Relaxed structures: P63/mmc Dy(0001) on P4/mbm V3B2(110)

9 cells of Dy(0001) on 4 of V3B2(110), with [1-100] along [001]; the film is strained by −1.1% and −4.2% in the plane and +2.2% along its normal. The learned potential PET-MAD placed the film on the substrate, for up to three pairs of terminations. DFT then relaxed up to 6 Å on each side of the interface, with the rest of the substrate held and the rest of the film rigid, and the same atoms of each slab alone.

The interface (B48Dy45V72), relaxed in r2SCAN+rVV10:
165
Lattice="-6.0051 0 0 -3.0025 -16.1165 0 0 0 38.4" pbc="T T F"
V -7.506 -14.098 6.937
V -4.504 -14.098 6.937
V -4.504 -6.04 6.937
V -1.501 -6.04 6.937
V -6.006 -16.102 7.29
V -3.003 -16.102 7.29
V -6.004 -12.098 7.289
V -3.002 -12.098 7.289
V -6.006 -8.044 7.29
V -3.003 -8.044 7.29
V -6.004 -4.04 7.289
V -3.002 -4.04 7.289
V -7.507 -10.073 7.992
V -4.504 -10.073 7.992
V -4.504 -2.015 7.992
V -1.502 -2.015 7.992
B -6.005 -14.1 8.497
B -3.003 -14.1 8.497
B -6.005 -6.042 8.497
B -3.003 -6.042 8.497
B -6.006 -10.975 9.335
B -3.003 -10.975 9.335
B -6.006 -9.173 9.335
B -3.003 -9.173 9.335
B -6.006 -2.916 9.335
B -3.003 -2.916 9.335
B -6.006 -1.115 9.335
B -3.003 -1.115 9.335
V -7.506 -15.546 9.372
V -4.503 -15.546 9.372
V -7.506 -12.658 9.375
V -4.503 -12.658 9.375
V -4.503 -7.488 9.372
V -1.501 -7.488 9.372
V -4.503 -4.6 9.375
V -1.501 -4.6 9.375
B -6.005 -14.102 10.274
B -3.002 -14.102 10.274
B -6.005 -6.044 10.274
B -3.002 -6.044 10.274
V -7.506 -10.072 10.803
V -4.504 -10.072 10.803
V -4.504 -2.014 10.803
V -1.501 -2.014 10.803
V -6.005 -12.081 11.379
V -3.002 -12.081 11.379
V -6.004 -8.064 11.377
V -3.002 -8.064 11.377
V -6.005 -4.023 11.379
V -3.002 -4.023 11.379
V -6.004 -0.006 11.377
V -3.002 -0.006 11.377
V -7.507 -14.102 11.959
V -4.504 -14.102 11.959
V -4.504 -6.044 11.959
V -1.502 -6.044 11.959
B -6.005 -10.073 12.488
B -3.002 -10.073 12.488
B -6.005 -2.015 12.488
B -3.002 -2.015 12.488
B -6.004 -14.999 13.385
B -3.002 -14.999 13.385
B -6.007 -13.204 13.386
B -3 -13.204 13.386
V -7.506 -11.507 13.385
V -4.503 -11.504 13.386
V -7.505 -8.642 13.384
V -4.503 -8.639 13.382
B -6.002 -6.941 13.383
B -3.003 -6.942 13.383
B -6.005 -5.146 13.382
B -3.001 -5.147 13.382
V -4.503 -3.446 13.386
V -1.5 -3.446 13.384
V -4.503 -0.583 13.389
V -1.5 -0.583 13.387
B -6.005 -10.072 14.283
B -3.002 -10.073 14.283
B -6.002 -2.015 14.289
B -3.002 -2.015 14.289
V -7.505 -14.102 14.825
V -4.502 -14.095 14.807
V -1.499 -6.05 14.806
V -4.502 -6.043 14.816
V -6.005 -12.088 15.403
V -2.999 -12.089 15.403
V -6.003 -8.054 15.399
V -3.001 -8.056 15.398
V -5.996 -4.03 15.396
V -3.006 -4.031 15.397
V -5.999 0 15.402
V -3.003 0.001 15.402
V -7.506 -10.101 15.99
V -4.504 -10.041 15.986
V -4.501 -2.01 16.027
V -1.496 -2.024 16.011
B -6.019 -14.099 16.491
B -2.987 -14.1 16.492
B -5.989 -6.045 16.481
B -3.015 -6.047 16.478
V -4.503 -15.501 17.247
V -1.502 -4.656 17.245
V -4.501 -12.669 17.298
V -1.496 -7.477 17.315
V -7.505 -15.55 17.412
V -7.505 -12.698 17.393
B -5.947 -10.933 17.412
B -3.064 -10.931 17.415
B -6.063 -9.206 17.401
B -2.949 -9.204 17.398
V -4.5 -7.436 17.372
V -4.502 -4.591 17.397
B -6.001 -2.892 17.418
B -2.994 -2.891 17.419
B -6.025 -1.141 17.43
B -2.974 -1.143 17.425
B -5.961 -14.121 18.217
B -3.033 -14.119 18.217
B -6.027 -6.02 18.204
B -2.962 -6.022 18.2
Dy -7.512 -10.607 19.4
Dy -4.511 -9.387 19.413
Dy -4.494 -1.94 19.383
Dy -1.466 -3.708 19.673
Dy -1.481 -0.035 19.765
Dy -4.486 -12.738 19.959
Dy -1.484 -7.235 19.997
Dy -7.48 -14.434 20.233
Dy -4.468 -5.49 20.189
Dy -5.583 -10.866 22.646
Dy -2.582 -1.899 22.617
Dy -2.582 -9.063 22.671
Dy -5.419 -14.462 22.813
Dy -2.505 -12.57 22.816
Dy -5.498 -7.347 22.811
Dy -2.421 -5.45 22.802
Dy -5.547 -3.646 22.751
Dy -5.545 -0.176 22.779
Dy -7.564 -14.438 25.544
Dy -4.561 -12.647 25.544
Dy -7.564 -10.856 25.544
Dy -4.561 -9.065 25.544
Dy -1.559 -7.275 25.544
Dy -4.561 -5.484 25.544
Dy -1.559 -3.693 25.544
Dy -4.561 -1.902 25.544
Dy -1.559 -0.112 25.544
Dy -5.524 -14.439 28.47
Dy -2.521 -12.648 28.47
Dy -5.524 -10.857 28.47
Dy -2.521 -9.066 28.47
Dy -5.524 -7.276 28.47
Dy -2.521 -5.485 28.47
Dy -5.524 -3.694 28.47
Dy -2.521 -1.904 28.47
Dy -5.524 -0.113 28.47
Dy -7.575 -14.45 31.273
Dy -4.572 -12.659 31.273
Dy -7.575 -10.869 31.273
Dy -4.572 -9.078 31.273
Dy -1.57 -7.287 31.273
Dy -4.572 -5.497 31.273
Dy -1.57 -3.706 31.273
Dy -4.572 -1.915 31.273
Dy -1.57 -0.124 31.273

The strained slab of P63/mmc Dy(0001) alone (Dy45), relaxed in r2SCAN+rVV10:
45
Lattice="-6.0051 0 0 -3.0025 -16.1165 0 0 0 25.6" pbc="T T F"
Dy -7.518 -14.435 7.171
Dy -4.515 -12.645 7.174
Dy -7.518 -10.854 7.179
Dy -4.515 -9.063 7.172
Dy -1.512 -7.273 7.175
Dy -4.515 -5.482 7.177
Dy -1.512 -3.691 7.17
Dy -4.515 -1.9 7.179
Dy -1.512 -0.109 7.176
Dy -5.462 -14.431 9.946
Dy -2.459 -12.641 9.947
Dy -5.461 -10.85 9.947
Dy -2.459 -9.059 9.947
Dy -5.461 -7.268 9.947
Dy -2.459 -5.477 9.946
Dy -5.462 -3.687 9.947
Dy -2.458 -1.896 9.946
Dy -5.461 -0.105 9.947
Dy -7.493 -14.428 12.806
Dy -4.491 -12.637 12.806
Dy -7.493 -10.847 12.806
Dy -4.491 -9.056 12.806
Dy -1.488 -7.265 12.806
Dy -4.491 -5.474 12.806
Dy -1.488 -3.684 12.806
Dy -4.491 -1.893 12.806
Dy -1.488 -0.102 12.806
Dy -5.453 -14.429 15.733
Dy -2.451 -12.638 15.733
Dy -5.453 -10.848 15.733
Dy -2.451 -9.057 15.733
Dy -5.453 -7.266 15.733
Dy -2.451 -5.475 15.733
Dy -5.453 -3.685 15.733
Dy -2.451 -1.894 15.733
Dy -5.453 -0.103 15.733
Dy -7.504 -14.441 18.536
Dy -4.502 -12.65 18.536
Dy -7.504 -10.859 18.536
Dy -4.502 -9.068 18.536
Dy -1.499 -7.278 18.536
Dy -4.502 -5.487 18.536
Dy -1.499 -3.696 18.536
Dy -4.502 -1.905 18.536
Dy -1.499 -0.115 18.536

The interface (B48Dy45V72), relaxed in r2SCAN+rVV10:
165
Lattice="-6.0051 0 0 -3.0025 -16.1165 0 0 0 38.4" pbc="T T F"
B -6.003 -14.101 6.651
B -3.001 -14.101 6.651
B -6.003 -6.043 6.651
B -3.001 -6.043 6.651
V -7.505 -15.511 7.32
V -4.503 -15.511 7.32
V -7.507 -12.689 7.32
V -4.505 -12.689 7.32
V -4.503 -7.452 7.32
V -1.5 -7.452 7.32
V -4.505 -4.631 7.32
V -1.502 -4.631 7.32
B -6.004 -10.96 7.479
B -3.002 -10.96 7.479
B -6.004 -9.185 7.477
B -3.002 -9.185 7.477
B -6.004 -2.902 7.479
B -3.002 -2.902 7.479
B -6.004 -1.127 7.477
B -3.002 -1.127 7.477
B -6.006 -14.101 8.332
B -3.003 -14.101 8.332
B -6.006 -6.043 8.332
B -3.003 -6.043 8.332
V -7.505 -10.073 8.74
V -4.503 -10.073 8.74
V -4.503 -2.014 8.74
V -1.5 -2.014 8.74
V -6.005 -16.105 9.38
V -3.002 -16.105 9.38
V -6.005 -12.099 9.382
V -3.003 -12.099 9.382
V -6.005 -8.047 9.38
V -3.002 -8.047 9.38
V -6.005 -4.041 9.382
V -3.003 -4.041 9.382
V -7.506 -14.102 9.973
V -4.504 -14.102 9.973
V -4.504 -6.044 9.973
V -1.502 -6.044 9.973
B -6.005 -10.072 10.489
B -3.002 -10.072 10.489
B -6.005 -2.014 10.489
B -3.002 -2.014 10.489
B -6.006 -15.002 11.396
B -3.003 -15.002 11.396
B -6.006 -13.203 11.395
B -3.003 -13.203 11.395
V -7.506 -11.508 11.392
V -4.503 -11.508 11.392
V -7.507 -8.636 11.393
V -4.504 -8.636 11.393
B -6.006 -6.943 11.396
B -3.003 -6.943 11.396
B -6.006 -5.145 11.395
B -3.003 -5.145 11.395
V -4.503 -3.45 11.392
V -1.501 -3.45 11.392
V -4.504 -0.578 11.393
V -1.502 -0.578 11.393
B -6.005 -10.073 12.278
B -3.002 -10.073 12.278
B -6.005 -2.015 12.278
B -3.002 -2.015 12.278
V -7.507 -14.1 12.827
V -4.504 -14.103 12.828
V -4.504 -6.046 12.827
V -1.502 -6.043 12.827
V -6.003 -12.083 13.414
V -3.002 -12.083 13.415
V -6.005 -8.063 13.415
V -3 -8.063 13.414
V -6.003 -4.025 13.407
V -3.005 -4.026 13.408
V -6.002 -0.004 13.408
V -3.005 -0.003 13.409
V -7.504 -10.074 13.984
V -4.501 -10.072 13.984
V -4.503 -2.014 13.973
V -1.501 -2.014 13.972
B -6.005 -14.104 14.517
B -3.001 -14.105 14.515
B -6.004 -6.041 14.514
B -3.003 -6.041 14.516
V -7.506 -15.541 15.412
V -4.506 -15.549 15.408
V -7.506 -12.663 15.421
V -4.503 -12.666 15.415
B -5.999 -10.97 15.447
B -3.003 -10.969 15.448
B -6.006 -9.176 15.448
B -2.995 -9.175 15.447
V -4.504 -7.483 15.42
V -1.5 -7.479 15.414
V -4.503 -4.604 15.41
V -1.504 -4.596 15.407
B -5.983 -2.912 15.429
B -3.025 -2.912 15.427
B -5.983 -1.117 15.43
B -3.024 -1.117 15.428
B -6.007 -14.107 16.29
B -3.004 -14.114 16.284
B -6.007 -6.031 16.282
B -3.005 -6.039 16.288
V -1.5 -2.015 16.703
V -7.5 -10.089 16.807
V -4.497 -10.057 16.803
V -4.504 -2.015 16.841
V -6.003 -12.092 17.503
V -2.982 -12.11 17.491
V -3.003 -8.052 17.503
V -5.982 -8.033 17.489
V -6.054 -3.991 17.506
V -2.94 -4.002 17.488
V -2.943 -0.029 17.491
V -0.046 -0.039 17.507
V -4.502 -14.061 17.829
V -1.501 -6.091 17.828
V -7.513 -14.21 17.866
V -4.511 -5.926 17.863
Dy -1.4 -1.99 19.743
Dy -4.404 -10.904 19.823
Dy -7.407 -9.208 19.826
Dy -4.409 -3.769 20.106
Dy -4.411 -0.204 20.125
Dy -7.388 -12.707 20.24
Dy -4.383 -7.401 20.239
Dy -4.38 -14.494 20.5
Dy -1.375 -5.609 20.491
Dy -2.401 -10.915 22.954
Dy -5.403 -9.182 22.953
Dy -2.323 -3.731 23.022
Dy -5.381 -1.991 22.972
Dy -2.323 -0.251 23.03
Dy -8.264 -14.523 23.098
Dy -5.321 -12.686 23.081
Dy -2.317 -7.408 23.082
Dy -5.261 -5.572 23.092
Dy -4.376 -14.525 25.831
Dy -7.379 -12.734 25.831
Dy -4.376 -10.944 25.831
Dy -7.379 -9.153 25.831
Dy -4.376 -7.362 25.831
Dy -1.373 -5.571 25.831
Dy -4.376 -3.781 25.831
Dy -1.373 -1.99 25.831
Dy -4.376 -0.199 25.831
Dy -8.341 -14.526 28.757
Dy -5.338 -12.735 28.757
Dy -2.336 -10.945 28.757
Dy -5.338 -9.154 28.757
Dy -2.336 -7.363 28.757
Dy -5.338 -5.572 28.757
Dy -2.336 -3.782 28.757
Dy -5.338 -1.991 28.757
Dy -2.336 -0.2 28.757
Dy -4.387 -14.538 31.56
Dy -7.39 -12.747 31.56
Dy -4.387 -10.956 31.56
Dy -7.39 -9.165 31.56
Dy -4.387 -7.375 31.56
Dy -1.385 -5.584 31.56
Dy -4.387 -3.793 31.56
Dy -1.385 -2.002 31.56
Dy -4.387 -0.212 31.56

The interface (B48Dy45V72), relaxed in r2SCAN+rVV10:
165
Lattice="-6.0051 0 0 -3.0025 -16.1165 0 0 0 38.4" pbc="T T F"
V -6.012 -12.137 6.527
V -3.009 -12.137 6.527
V -6.012 -4.079 6.527
V -3.009 -4.079 6.527
V -7.508 -10.22 7.127
V -4.505 -10.22 7.127
V -4.505 -2.162 7.127
V -1.503 -2.162 7.127
B -6.003 -14.025 7.649
B -3.001 -14.025 7.649
B -6.003 -5.966 7.649
B -3.001 -5.966 7.649
V -7.505 -15.458 8.361
V -4.502 -15.458 8.361
B -6.006 -9.181 8.389
B -3.003 -9.181 8.389
V -4.502 -7.4 8.361
V -1.499 -7.4 8.361
B -6.006 -1.123 8.389
B -3.003 -1.123 8.389
V -7.506 -12.643 8.485
V -4.503 -12.643 8.485
B -6.006 -10.976 8.461
B -3.003 -10.976 8.461
V -4.503 -4.585 8.485
V -1.501 -4.585 8.485
B -6.006 -2.918 8.461
B -3.003 -2.918 8.461
B -6.004 -14.113 9.367
B -3.002 -14.113 9.367
B -6.004 -6.055 9.367
B -3.002 -6.055 9.367
V -7.507 -10.062 9.875
V -4.504 -10.062 9.875
V -4.504 -2.004 9.875
V -1.502 -2.004 9.875
V -6.004 -16.113 10.398
V -3.002 -16.113 10.398
V -6.004 -8.055 10.398
V -3.002 -8.055 10.398
V -6.005 -12.074 10.48
V -3.003 -12.074 10.48
V -6.005 -4.016 10.48
V -3.003 -4.016 10.48
V -7.506 -14.108 11.038
V -4.504 -14.108 11.038
V -4.504 -6.05 11.038
V -1.501 -6.05 11.038
B -6.005 -10.057 11.561
B -3.003 -10.057 11.561
B -6.005 -1.999 11.561
B -3.003 -1.999 11.561
B -6.005 -14.995 12.453
B -3.003 -14.995 12.453
B -6.005 -13.208 12.453
B -3.002 -13.208 12.453
V -7.506 -11.511 12.453
V -4.504 -11.511 12.453
V -7.506 -8.635 12.453
V -4.504 -8.635 12.453
B -6.005 -6.937 12.453
B -3.003 -6.937 12.453
B -6.005 -5.15 12.453
B -3.003 -5.15 12.453
V -4.504 -3.452 12.453
V -1.501 -3.452 12.453
V -4.504 -0.577 12.453
V -1.501 -0.577 12.453
B -6.005 -10.059 13.34
B -3.005 -10.06 13.34
B -6.004 -2.004 13.337
B -3.003 -2.005 13.337
V -7.507 -14.101 13.899
V -4.505 -14.096 13.887
V -4.504 -6.042 13.912
V -1.502 -6.044 13.903
V -6.009 -16.102 14.477
V -2.999 -16.101 14.479
V -6.005 -12.085 14.46
V -3.005 -12.086 14.461
V -6.003 -8.04 14.496
V -3.007 -8.04 14.497
V -6.004 -4.028 14.462
V -3.005 -4.028 14.461
V -7.509 -10.073 15.013
V -4.506 -10.066 15.024
V -4.503 -2.005 15.018
V -1.501 -2.019 15.01
B -6.019 -14.093 15.594
B -2.991 -14.094 15.598
B -5.997 -6.034 15.624
B -3.013 -6.034 15.624
V -4.504 -15.499 16.376
B -6.013 -10.956 16.441
B -3.002 -10.96 16.449
B -6.007 -9.188 16.448
V -1.503 -7.456 16.448
B -6.01 -2.886 16.433
B -2.997 -2.888 16.437
B -6.027 -1.116 16.443
B -2.975 -1.117 16.441
V -7.504 -15.525 16.549
V -7.511 -12.65 16.503
V -4.506 -12.643 16.468
B -3.005 -9.188 16.45
V -4.507 -4.563 16.509
V -1.503 -4.58 16.477
V -4.506 -7.454 16.585
B -6.004 -14.053 17.363
B -3.017 -14.046 17.366
B -6.004 -5.956 17.388
B -3.008 -5.963 17.389
V -4.498 -1.965 17.742
V -7.511 -10.077 17.781
V -4.506 -10.131 17.797
V -1.497 -2.087 17.828
V -6.004 -11.98 18.443
V -3.054 -11.964 18.485
V -2.977 -3.884 18.464
V -6.043 -3.834 18.474
Dy -4.528 -15.357 19.144
Dy -1.507 -6.775 19.353
Dy -7.56 -14.174 19.572
Dy -4.542 -5.749 19.669
Dy -4.518 -9.093 20.45
Dy -4.529 -1.73 20.457
Dy -7.539 -10.538 20.633
Dy -1.606 -3.164 20.75
Dy -4.786 -12.447 20.843
Dy -5.698 -7.247 22.997
Dy -2.604 -5.529 22.965
Dy -5.723 -0.056 23.003
Dy -5.648 -14.545 23.073
Dy -2.472 -12.661 23.073
Dy -5.447 -3.705 23.073
Dy -2.615 -8.987 23.264
Dy -5.54 -10.787 23.357
Dy -2.585 -1.835 23.399
Dy -7.646 -14.428 25.946
Dy -4.643 -12.637 25.946
Dy -7.646 -10.846 25.946
Dy -4.643 -9.055 25.946
Dy -1.641 -7.265 25.946
Dy -4.643 -5.474 25.946
Dy -1.641 -3.683 25.946
Dy -4.643 -1.893 25.946
Dy -1.641 -0.102 25.946
Dy -5.606 -14.429 28.873
Dy -2.603 -12.638 28.873
Dy -5.606 -10.847 28.873
Dy -2.603 -9.057 28.873
Dy -5.606 -7.266 28.873
Dy -2.603 -5.475 28.873
Dy -5.606 -3.684 28.873
Dy -2.603 -1.894 28.873
Dy -5.606 -0.103 28.873
Dy -7.657 -14.44 31.676
Dy -4.654 -12.649 31.676
Dy -7.657 -10.859 31.676
Dy -4.654 -9.068 31.676
Dy -1.652 -7.277 31.676
Dy -4.654 -5.487 31.676
Dy -1.652 -3.696 31.676
Dy -4.654 -1.905 31.676
Dy -1.652 -0.114 31.676
